Relaxed point defects in MgB9N (R-3m)

Each is one defect in a periodic cell, named by the atoms that it adds and removes. Nearby atoms may have rearranged, and its site needn't be the most stable one. Unless it was free, the lattice is the bulk crystal's, which may come from another functional.

One interstitial Ag atom (AgB72Mg8N8), relaxed in r2SCAN with the lattice free:
89
Lattice="-5.5256 -3.156 6.747 5.4982 -3.1744 6.7161 -0.0571 0.0329 20.2102" pbc="T T T"
B -0.885 -0.559 1.334
B 0.904 -0.528 1.351
B -1.895 -1.194 2.597
B 1.922 -1.116 2.596
Mg 0.574 -0.338 4.323
B -0.033 -1.483 6.454
B 1.451 -2.34 7.014
B 4.056 -2.348 7.012
B -4.051 -2.325 7.055
B -1.484 -2.324 7.067
N 2.754 -1.596 7.278
N -2.767 -1.578 7.404
B -0.892 -3.686 8.1
B 0.882 -3.693 8.092
B -0.017 -2.145 8.117
Mg 2.139 -1.241 9.145
B -1.858 -4.255 9.37
B 1.845 -4.282 9.36
B -0.112 -0.983 9.407
Mg -2.779 -1.576 9.495
Ag 4.106 -2.377 10.092
Mg -0.034 -3.16 10.72
B -2.701 -3.752 10.808
B 2.632 -3.807 10.871
B 0.791 -0.463 10.872
B -2.795 -2.59 12.098
B 2.677 -2.616 12.134
B 1.81 -1.051 12.117
N -0.045 -3.158 12.811
N 5.457 -3.157 12.906
B -0.02 -4.654 13.129
B -1.328 -2.412 13.148
B 1.239 -2.41 13.16
B 4.156 -2.406 13.172
B -2.78 -3.252 13.761
B 2.706 -3.256 13.802
B -1.335 -0.724 13.791
B 1.242 -0.723 13.794
B 0.009 -5.294 14.798
B -1.891 -2.083 14.839
B 1.815 -2.072 14.834
B 3.58 -2.073 14.84
B -3.682 -2.078 14.864
B 0.054 -4.102 16.06
B -0.9 -2.622 16.107
B 0.853 -2.597 16.117
B 4.542 -2.628 16.115
Mg -0.048 0.022 16.215
Mg 2.705 -1.568 17.463
B 4.544 -3.654 17.561
B 0.841 -3.627 17.572
B -0.918 -3.541 17.618
B -0.014 -2.097 17.561
B 1.803 -4.216 18.839
B 3.578 -4.224 18.831
B -0.04 -1.001 18.845
B -1.927 -4.176 18.881
N 2.706 -1.569 19.558
B 1.235 -5.57 19.917
B 2.703 -3.055 19.887
B -2.824 -3.034 19.907
B -1.511 -0.821 19.876
B 1.415 -0.823 19.885
B -1.359 -3.881 20.549
B 1.237 -3.893 20.53
B -0.045 -1.669 20.519
N 5.448 -3.152 20.837
N -0.05 -3.155 20.867
B -2.829 -3.701 21.581
B 2.713 -3.724 21.563
B 2.723 -2.603 22.833
B 0.763 -5.752 22.87
B -2.855 -2.605 22.864
Mg -0.058 -3.146 22.959
Mg 2.686 -4.731 24.183
B -0.094 -5.274 24.308
B -3.722 -2.105 24.309
B -1.97 -2.08 24.319
B 1.866 -2.125 24.271
B 3.613 -2.092 24.279
B -0.085 -4.152 25.578
B -4.684 -2.63 25.592
B -0.978 -2.619 25.586
B 0.812 -2.624 25.561
B 4.574 -2.647 25.554
N 2.679 -4.722 26.274
B -1.534 -3.978 26.634
B 1.391 -3.984 26.611
B -0.074 -4.822 27.254

One interstitial F atom (B72FMg8N8), relaxed in r2SCAN with the lattice free:
89
Lattice="-0.0038 -6.3637 -6.7037 5.459 -3.1665 6.6927 -0.0362 0.0031 20.1086" pbc="T T T"
B 0.015 -5.331 -5.37
B 0.075 -4.132 -4.131
B 1.256 -5.629 -0.372
B 2.719 -6.47 0.229
B 1.26 -3.947 0.294
B -0.004 -1.718 0.303
B 1.825 -5.301 1.318
B 3.615 -5.299 1.319
B 2.724 -3.764 1.333
B 0.873 -0.534 1.352
Mg 2.551 -7.413 2.485
B 4.594 -5.86 2.605
B 0.82 -5.838 2.614
B 2.732 -2.613 2.594
B 1.852 -1.103 2.611
Mg 2.81 -4.67 3.972
B 4.599 -6.757 4.092
B 1.85 -2.112 4.052
B 3.603 -7.419 5.331
B 0.86 -2.698 5.314
N 2.714 -4.796 6.048
B 2.705 -6.287 6.364
B 1.432 -4.051 6.368
B 4.003 -4.047 6.364
B 4.154 -7.125 7.002
B 1.438 -2.358 6.982
B 4.005 -2.352 6.992
N 2.719 -1.595 7.212
N 5.443 -6.373 7.326
B 2.696 -6.959 8.036
B 4.553 -3.751 8.032
B -0.01 -2.165 8.044
B 0.873 -3.727 8.053
B 2.649 -5.9 9.333
B 3.549 -4.418 9.269
B 1.848 -4.33 9.314
Mg 0.062 -6.404 9.415
Mg 5.4 -6.296 9.427
F 3.715 -2.256 9.83
Mg 0.147 -3.17 10.632
Mg 5.26 -3.098 10.602
B 5.416 -8.525 10.756
B 1.82 -5.422 10.752
B 3.571 -5.308 10.759
B 2.62 -3.879 10.799
B 0.827 -0.504 10.778
B 5.429 -7.403 12.025
B 0.851 -5.891 12.037
B 4.544 -5.865 12.025
B 2.672 -2.679 12.037
B 1.826 -1.1 12.019
N 5.441 -3.193 12.707
B 5.439 -4.681 13.045
B 4.152 -2.448 13.043
B 3.979 -7.218 13.071
B -0.035 -4.699 13.061
B 1.247 -2.455 13.071
B 5.431 -8.06 13.701
B 1.416 -5.54 13.707
B 3.984 -5.524 13.707
B 2.696 -3.295 13.712
B 1.25 -0.767 13.696
N 2.699 -4.786 14.034
B 4.554 -6.88 14.749
B 1.817 -2.115 14.738
B 3.589 -2.122 14.732
B 3.572 -7.458 16.014
B 5.427 -4.177 16.001
B 4.548 -2.673 16.004
B 0.859 -2.605 16.028
Mg 2.636 -4.815 16.14
B 4.55 -3.68 17.448
Mg 2.642 -1.578 17.361
B 2.687 -6.959 17.455
B 0.818 -3.693 17.458
B 0.034 -2.122 17.451
B 2.684 -5.793 18.693
B 1.797 -4.257 18.719
B 3.578 -4.259 18.715
B -0.028 -1.051 18.743
N 5.423 -6.377 19.423
N 2.702 -1.608 19.471
B 4.147 -5.622 19.74
B 2.692 -3.096 19.767
B 1.419 -0.868 19.784
B 4.148 -3.936 20.395
N 5.426 -3.185 20.722
B 3.571 -2.109 24.157
B 4.542 -2.686 25.424

One interstitial He atom (B72HeMg8N8), relaxed in r2SCAN with the lattice free:
89
Lattice="5.4972 3.1765 -6.6638 0.0202 6.337 6.6728 0.0237 0.0054 20.0132" pbc="T T T"
B 4.239 3.919 -0.302
B 2.776 3.076 0.331
B 4.238 5.6 0.333
B 0.031 1.016 1.332
B 4.668 9.004 1.339
B 1.88 4.248 1.36
B 3.659 4.252 1.37
B 2.776 5.793 1.37
B 0.03 2.127 2.607
B 0.884 3.643 2.604
B 4.645 3.691 2.63
B 2.794 6.96 2.617
B 3.729 8.442 2.624
Mg 5.48 6.4 2.738
Mg 2.662 4.883 3.911
B 0.896 2.641 4.05
B 3.725 7.458 4.064
B 1.888 2.094 5.308
B 4.669 6.86 5.332
N 2.799 4.758 6.002
B 2.779 3.273 6.327
B 1.507 5.5 6.335
B 4.085 5.504 6.355
B 1.318 2.431 6.983
B 0.044 4.655 6.972
B 1.508 7.179 6.979
B 4.085 7.186 7
N 0.034 3.17 7.317
N 2.794 7.925 7.33
B 2.778 2.611 8.008
B 0.933 5.824 8.003
B 4.648 5.837 8.041
B 2.786 3.754 9.284
B 1.884 5.249 9.278
B 3.617 5.284 9.281
Mg 2.815 7.931 9.417
Mg 0.045 6.292 10.609
B 0.027 1.009 10.732
Mg 2.564 1.565 10.664
B 3.621 4.247 10.738
B 1.883 4.261 10.725
B 2.776 5.757 10.729
B 4.677 9.012 10.733
B 0.051 2.147 11.998
B 0.934 3.681 12
B 4.659 3.694 11.967
B 2.789 6.893 11.983
B 3.677 8.425 11.966
N 0.05 6.34 12.698
B 1.507 2.334 13.043
B 0.049 4.854 13.028
B 1.336 7.081 13.022
B 4.258 7.076 13.001
B 4.092 4.019 13.649
B 4.256 8.763 13.608
B 0.042 1.487 13.675
B 1.507 4.014 13.669
B 2.797 6.234 13.657
N 2.8 4.756 13.994
B 0.949 2.671 14.715
B 0.045 4.199 14.697
B 1.909 7.415 14.69
B 3.681 7.396 14.68
B 0.049 5.341 15.948
B 0.91 6.844 15.942
Mg 5.027 9.034 15.892
B 2.002 2.143 15.961
B 4.65 6.783 15.965
Mg 2.81 4.714 16.083
He 0.173 1.028 16.207
Mg 0.088 3.189 17.254
B 2.84 2.621 17.416
B 0.925 5.832 17.395
B 4.675 5.812 17.416
B 2.815 3.744 18.675
B 1.922 5.275 18.662
B 3.693 5.271 18.677
N 0.058 3.175 19.342
N 2.817 7.933 19.38
B 0.056 1.685 19.671
B 1.345 3.92 19.69
B 2.809 6.447 19.707
B 4.111 8.679 19.684
B 1.343 5.603 20.333
N 0.042 6.33 20.622
B 0.047 4.139 24.079
B 2.021 7.445 24.09
B 0.07 5.321 25.305
B 0.979 6.864 25.307

One interstitial S atom (B72Mg8N8S), relaxed in r2SCAN with the lattice free:
89
Lattice="5.4726 3.2211 -6.7768 0.0422 6.3172 6.7526 0.0673 -0.0908 20.3423" pbc="T T T"
B 5.412 4.245 -5.44
B 5.45 5.38 -4.148
B 4.192 3.916 -0.271
B 1.411 0.838 0.325
B 2.722 3.068 0.335
B 4.175 5.61 0.339
B 5.467 7.863 0.273
N 2.699 1.579 0.673
N 5.454 6.38 0.665
B 1.827 4.236 1.349
B 3.602 4.251 1.396
B 2.693 5.777 1.37
B 0.864 3.67 2.624
B 4.593 3.681 2.702
B 2.711 6.873 2.667
Mg 5.468 6.319 2.76
S 4.639 8.525 3.666
B 0.899 2.704 4.106
Mg 2.756 4.78 4.054
B 5.475 4.159 4.185
B 3.514 7.183 4.32
Mg 0.593 0.497 4.392
B 1.861 2.103 5.462
B 3.632 2.076 5.458
B 5.49 5.265 5.483
B 4.555 6.729 5.546
N 2.752 4.722 6.159
N 5.528 9.489 6.273
B 1.462 5.48 6.445
B 2.738 3.249 6.499
B 5.496 7.987 6.511
B 1.281 0.715 6.591
B 4.042 5.431 6.555
B 4.2 2.401 7.146
B 1.276 2.416 7.151
B 5.5 4.613 7.166
B 4.035 7.132 7.159
B 0.867 5.809 8.109
B 1.861 1.062 8.219
B 2.741 2.595 8.186
B 4.612 5.787 8.206
B 5.496 7.331 8.19
B 2.721 3.732 9.446
B 1.876 5.253 9.422
B 0.87 0.461 9.485
B 3.633 5.217 9.457
Mg 2.913 7.96 9.47
B 5.518 8.477 9.453
Mg 2.736 1.58 10.798
Mg 5.451 6.243 10.799
B 1.893 4.193 10.93
B 3.651 4.227 10.873
B 2.737 5.72 10.913
B 4.654 8.967 10.924
B 4.629 3.657 12.132
B 0.892 3.602 12.228
B 2.781 6.858 12.224
N 5.521 6.305 12.89
B 4.052 2.3 13.131
B 5.507 4.823 13.221
B 1.482 2.254 13.264
B 4.241 7.038 13.251
B 4.041 3.994 13.792
B 1.475 3.935 13.906
B 2.778 6.196 13.908
N 2.757 4.709 14.198
N 5.529 9.448 14.232
B 4.543 2.65 14.736
B 3.676 7.366 14.947
B 0.907 2.571 14.976
B 3.496 2.061 15.853
B 4.66 6.801 16.229
B 1.857 2.023 16.29
Mg 2.875 4.644 16.291
B 1.852 1.02 17.68
B 0.932 5.742 17.681
B 4.686 5.788 17.697
B 5.552 7.317 17.65
B 2.807 2.482 17.759
B 5.564 8.434 18.913
B 0.92 0.433 18.967
B 2.809 3.638 18.997
B 1.917 5.173 18.965
B 3.71 5.174 18.984
N 2.802 7.835 19.635
B 1.34 3.821 20.005
B 2.804 6.351 20.007
B 1.337 5.495 20.651
Mg 0.178 6.283 23.093
